Relaxed structures: P63/mmc BaNiO3(11-20) on P4/nmm NaMgAs(001)

2 cells of BaNiO3(11-20) on 5 of NaMgAs(001), with [1-100] along [120]; the film is strained by +2.5% and +0.4% in the plane and −0.4% along its normal. The learned potential PET-MAD placed the film on the substrate, for up to three pairs of terminations. DFT then relaxed up to 6 Å on each side of the interface, with the rest of the substrate held and the rest of the film rigid, and the same atoms of each slab alone.

The interface (30 As, 32 Ba, 30 Mg, 30 Na, 32 Ni and 96 O atoms), relaxed in r2SCAN+rVV10:
250
Lattice="4.3654 8.7307 0 -8.7307 4.3654 0 0 0 56" pbc="T T F"
Na -4.372 2.186 6.647
Na -0.007 2.186 6.647
Na -4.372 6.552 6.647
Na -0.007 6.552 6.647
Na -4.372 10.917 6.647
As -6.559 4.369 7.568
As -2.193 4.369 7.568
As 2.172 4.369 7.568
As -2.193 8.734 7.568
As 2.172 8.734 7.568
Mg -2.192 2.184 9.127
Mg -4.378 4.365 9.126
Mg -0.012 4.365 9.126
Mg -6.558 6.549 9.127
Mg -2.192 6.549 9.127
Mg 2.173 6.549 9.127
Mg -4.378 8.73 9.126
Mg -0.012 8.73 9.126
Mg 4.353 8.73 9.126
Mg -2.192 10.915 9.127
As -0.008 2.185 10.656
As -4.373 6.55 10.656
As -0.008 6.55 10.656
As -4.373 10.916 10.656
As -0.008 10.916 10.656
Na -6.548 4.365 11.67
Na -2.183 4.365 11.67
Na 2.183 4.365 11.67
Na -2.183 8.731 11.67
Na 2.183 8.731 11.67
Na -4.365 2.183 13.579
Na 0 2.183 13.579
Na -4.365 6.548 13.579
Na 0 6.548 13.579
Na -4.365 10.913 13.579
As -6.548 4.365 14.624
As -2.183 4.365 14.624
As 2.183 4.365 14.624
As -2.183 8.731 14.624
As 2.183 8.731 14.624
Mg 0 0 16.167
Mg -2.183 2.183 16.167
Mg -4.365 4.365 16.167
Mg 0 4.365 16.167
Mg -6.548 6.548 16.167
Mg -2.183 6.548 16.167
Mg 2.183 6.548 16.167
Mg -4.365 8.731 16.167
Mg 0 8.731 16.167
Mg -2.183 10.913 16.167
As -4.365 2.183 17.709
As 0 2.183 17.709
As -4.365 6.548 17.709
As 0 6.548 17.709
As -4.365 10.913 17.709
Na -6.548 4.365 18.754
Na -2.183 4.365 18.754
Na 2.183 4.365 18.754
Na -2.183 8.731 18.754
Na 2.183 8.731 18.754
Na -4.365 2.183 20.663
Na 0 2.183 20.663
Na -4.365 6.548 20.663
Na 0 6.548 20.663
Na -4.365 10.913 20.663
As -6.522 4.325 21.655
As -2.189 4.38 21.652
As 2.169 4.519 21.72
As 2.198 8.613 21.734
As -2.164 8.776 21.702
Mg -6.525 6.578 23.089
Mg -2.187 2.153 23.153
Mg -4.344 4.367 23.238
Mg -2.195 6.564 23.167
Mg -4.395 8.825 23.233
Mg -0.029 4.441 23.275
Mg 0.048 8.705 23.261
Mg -2.148 10.949 23.267
Mg -4.332 13.01 23.283
Mg 2.186 6.566 23.579
As 0.04 2.162 24.45
As -4.388 6.63 24.629
As 0.017 10.894 24.765
As -0.115 6.592 24.901
As -4.248 10.893 24.973
Na -2.156 8.758 25.459
Na -6.009 4.404 26.197
Na -2.476 5.246 26.238
Na -6.93 7.646 26.319
Na -1.887 2.178 26.417
O 0.577 1.65 27.485
O -3.771 3.828 27.482
O -0.98 4.012 27.488
O -5.36 6.206 27.481
O -1.942 2.086 28.71
Ni -0.195 2.824 28.695
O 1.54 3.584 28.675
Ni -2.368 3.933 28.713
O -6.284 4.253 28.663
Ni -4.551 5.023 28.681
O -2.811 5.77 28.664
Ni -6.745 6.095 28.704
Ba 0.264 6.051 28.68
Ba -0.337 10.415 28.739
Ba -4.63 12.504 28.685
Ba -4.139 8.216 28.756
O 0.541 1.633 29.948
O -3.794 3.839 29.947
O -0.949 4.041 29.95
O -5.312 6.212 29.952
O -1.185 8 30.054
O 1.641 8.169 30.055
O -5.551 10.167 30.064
O -2.735 10.358 30.059
O 0.679 6.262 31.338
Ni 2.405 6.989 31.324
Ni 0.227 8.089 31.321
Ni -1.959 9.176 31.329
O -0.222 9.909 31.345
Ni -4.141 10.269 31.333
O -4.59 12.085 31.338
O -3.683 8.441 31.353
Ba -1.823 1.845 31.456
Ba 1.754 3.652 31.454
Ba -6.206 4.061 31.46
Ba -2.574 5.826 31.456
O -1.173 7.999 32.562
O 1.638 8.165 32.561
O -5.545 10.18 32.568
O -2.726 10.353 32.567
O 0.73 1.573 32.968
O -3.635 3.756 32.968
O -0.813 3.951 32.968
O -5.178 6.134 32.968
O -1.771 2.023 34.209
Ni -0.042 2.763 34.208
O 1.687 3.501 34.208
Ni -2.225 3.855 34.208
O -6.136 4.206 34.209
Ni -4.407 4.945 34.208
O -2.678 5.683 34.208
Ni -6.59 6.037 34.208
Ba 0.322 6.219 34.208
Ba 3.959 8.037 34.207
Ba -4.044 8.401 34.208
Ba -0.407 10.22 34.207
O 0.73 1.575 35.449
O -3.636 3.757 35.449
O -0.814 3.952 35.449
O -5.18 6.134 35.449
O 2.913 5.938 35.764
O -1.452 8.121 35.764
O 1.37 8.317 35.763
O -2.995 10.499 35.763
Ba -1.861 1.853 37.003
Ba 1.776 3.672 37.003
Ba -6.226 4.036 37.003
Ba -2.589 5.855 37.003
O 0.412 6.389 37.004
Ni 2.14 7.128 37.004
O 3.87 7.866 37.003
Ni -0.042 8.22 37.004
O -3.953 8.572 37.004
Ni -2.225 9.311 37.004
O -0.495 10.049 37.003
Ni -4.407 10.403 37.004
O 2.912 5.94 38.245
O -1.453 8.123 38.245
O 1.368 8.317 38.244
O -2.997 10.5 38.244
O 0.73 1.573 38.559
O -3.635 3.756 38.559
O -0.813 3.951 38.559
O -5.178 6.134 38.559
O -1.771 2.023 39.8
Ni -0.042 2.763 39.799
O 1.687 3.501 39.798
Ni -2.225 3.855 39.799
O -6.136 4.206 39.8
Ni -4.407 4.945 39.799
O -2.678 5.683 39.798
Ni -6.59 6.037 39.799
Ba 0.322 6.219 39.799
Ba 3.959 8.037 39.798
Ba -4.044 8.401 39.799
Ba -0.407 10.22 39.798
O 0.73 1.575 41.04
O -3.636 3.757 41.04
O -0.814 3.952 41.04
O -5.18 6.134 41.04
O 2.913 5.938 41.354
O -1.452 8.121 41.354
O 1.37 8.317 41.354
O -2.995 10.499 41.354
Ba -1.861 1.853 42.594
Ba 1.776 3.672 42.594
Ba -6.226 4.036 42.594
Ba -2.589 5.855 42.594
O 0.412 6.389 42.595
Ni 2.14 7.128 42.595
O 3.87 7.866 42.594
Ni -0.042 8.22 42.595
O -3.953 8.572 42.595
Ni -2.225 9.311 42.595
O -0.495 10.049 42.594
Ni -4.407 10.403 42.595
O 2.912 5.94 43.836
O -1.453 8.123 43.836
O 1.368 8.317 43.835
O -2.997 10.5 43.835
O 0.739 1.583 44.267
O -3.627 3.766 44.267
O -0.811 3.938 44.266
O -5.176 6.12 44.266
Ba 0.341 6.25 45.37
Ba 3.935 8.008 45.368
Ba -4.024 8.432 45.37
Ba -0.43 10.19 45.368
O -1.771 2.021 45.489
Ni -0.037 2.762 45.511
O 1.698 3.502 45.486
Ni -2.221 3.854 45.51
O -6.137 4.203 45.489
Ni -4.403 4.944 45.511
O -2.668 5.684 45.486
Ni -6.586 6.037 45.51
O 0.736 1.58 46.775
O -3.629 3.763 46.775
O -0.811 3.942 46.775
O -5.176 6.125 46.775
O 2.889 5.931 46.882
O -1.476 8.114 46.882
O 1.366 8.34 46.884
O -3 10.523 46.884
Ba -1.998 1.612 48.1
Ba -6.363 3.795 48.1
Ba 1.908 3.921 48.102
Ba -2.457 6.104 48.102
O 0.387 6.386 48.129
O 3.867 7.887 48.127
O -3.978 8.568 48.129
O -0.498 10.069 48.127
Ni 2.125 7.138 48.17
Ni -0.058 8.229 48.17
Ni -2.24 9.32 48.17
Ni -4.424 10.412 48.17
O 2.899 5.959 49.334
O -1.466 8.142 49.334
O 1.349 8.316 49.335
O -3.016 10.498 49.335

The strained slab of P63/mmc BaNiO3(11-20) alone (32 Ba, 32 Ni and 96 O atoms), relaxed in r2SCAN+rVV10:
160
Lattice="4.3654 8.7307 0 -8.7307 4.3654 0 0 0 35.84" pbc="T T F"
O 0.609 1.666 7.021
O -3.756 3.848 7.021
O -0.947 4.01 7.021
O -5.313 6.193 7.021
O -1.914 2.094 8.219
Ni -0.173 2.832 8.186
O 1.562 3.589 8.219
Ni -2.349 3.936 8.186
O -6.279 4.277 8.219
Ni -4.538 5.014 8.186
O -2.803 5.771 8.219
Ba 0.218 5.962 8.226
Ni -6.715 6.119 8.186
Ba -4.148 8.144 8.226
Ba 4.113 8.293 8.226
Ba -0.252 10.475 8.226
O 0.588 1.632 9.474
O -3.777 3.815 9.474
O -0.933 4.047 9.474
O -5.298 6.23 9.474
O -1.116 7.983 9.601
O 1.695 8.148 9.601
O -5.481 10.166 9.601
O -2.67 10.33 9.601
Ba -1.81 1.893 10.937
Ba 1.785 3.626 10.937
Ba -6.175 4.075 10.937
Ba -2.58 5.809 10.937
O 0.744 6.248 10.869
Ni 2.466 6.973 10.851
Ni 0.286 8.071 10.851
O -3.622 8.431 10.869
Ni -1.899 9.156 10.851
O -0.167 9.884 10.869
Ni -4.079 10.253 10.851
O -4.532 12.067 10.869
O -1.114 7.982 12.088
O 1.697 8.146 12.088
O -5.479 10.165 12.088
O -2.669 10.329 12.088
O 0.753 1.574 12.491
O -3.613 3.756 12.491
O -0.79 3.952 12.491
O -5.156 6.135 12.491
O -1.748 2.024 13.732
Ni -0.02 2.763 13.731
O 1.71 3.501 13.731
Ni -2.202 3.855 13.731
O -6.113 4.207 13.732
Ni -4.385 4.946 13.731
O -2.655 5.684 13.731
Ni -6.568 6.038 13.731
Ba 0.344 6.219 13.731
Ba 3.981 8.038 13.73
Ba -4.021 8.402 13.731
Ba -0.384 10.221 13.73
O 0.752 1.575 14.973
O -3.613 3.758 14.973
O -0.792 3.952 14.972
O -5.157 6.135 14.972
O 2.935 5.939 15.287
O -1.43 8.122 15.287
O 1.392 8.318 15.287
O -2.973 10.5 15.287
Ba -1.838 1.854 16.526
Ba 1.798 3.673 16.526
Ba -6.204 4.037 16.526
Ba -2.567 5.856 16.526
O 0.435 6.39 16.527
Ni 2.163 7.129 16.527
O 3.893 7.867 16.526
Ni -0.02 8.221 16.527
O -3.931 8.572 16.527
Ni -2.202 9.311 16.527
O -0.473 10.049 16.526
Ni -4.385 10.403 16.527
O 2.935 5.941 17.768
O -1.431 8.123 17.768
O 1.391 8.318 17.767
O -2.975 10.5 17.767
O 0.753 1.574 18.082
O -3.613 3.756 18.082
O -0.79 3.952 18.082
O -5.156 6.135 18.082
O -1.748 2.024 19.323
Ni -0.02 2.763 19.322
O 1.71 3.501 19.322
Ni -2.202 3.855 19.322
O -6.113 4.207 19.323
Ni -4.385 4.946 19.322
O -2.655 5.684 19.322
Ni -6.568 6.038 19.322
Ba 0.344 6.219 19.322
Ba 3.981 8.038 19.322
Ba -4.021 8.402 19.322
Ba -0.384 10.221 19.322
O 0.752 1.575 20.564
O -3.613 3.758 20.564
O -0.792 3.952 20.563
O -5.157 6.135 20.563
O 2.935 5.939 20.878
O -1.43 8.122 20.878
O 1.392 8.318 20.878
O -2.973 10.5 20.878
Ba -1.838 1.854 22.117
Ba 1.798 3.673 22.117
Ba -6.204 4.037 22.117
Ba -2.567 5.856 22.117
O 0.435 6.39 22.118
Ni 2.163 7.129 22.118
O 3.893 7.867 22.117
Ni -0.02 8.221 22.118
O -3.931 8.572 22.118
Ni -2.202 9.311 22.118
O -0.473 10.049 22.117
Ni -4.385 10.403 22.118
O 2.935 5.941 23.359
O -1.431 8.123 23.359
O 1.391 8.318 23.358
O -2.975 10.5 23.358
O 0.761 1.584 23.79
O -3.604 3.767 23.79
O -0.789 3.938 23.789
O -5.154 6.121 23.789
Ba 0.363 6.25 24.893
Ba 3.957 8.008 24.891
Ba -4.002 8.433 24.893
Ba -0.408 10.191 24.891
O -1.749 2.021 25.013
Ni -0.015 2.762 25.034
O 1.72 3.502 25.009
Ni -2.198 3.854 25.033
O -6.114 4.204 25.013
Ni -4.38 4.945 25.034
O -2.645 5.685 25.009
Ni -6.564 6.037 25.033
O 0.759 1.581 26.299
O -3.607 3.763 26.299
O -0.788 3.943 26.298
O -5.154 6.126 26.298
O 2.912 5.932 26.405
O -1.454 8.114 26.405
O 1.388 8.341 26.407
O -2.977 10.524 26.407
Ba -1.975 1.613 27.623
Ba -6.34 3.796 27.623
Ba 1.931 3.922 27.625
Ba -2.435 6.105 27.625
O 0.41 6.386 27.652
Ni 2.148 7.138 27.693
O 3.889 7.888 27.65
Ni -0.036 8.23 27.693
O -3.955 8.569 27.652
Ni -2.218 9.321 27.693
O -0.476 10.07 27.65
Ni -4.401 10.412 27.693
O 2.921 5.96 28.857
O -1.444 8.143 28.857
O 1.372 8.316 28.858
O -2.994 10.499 28.858
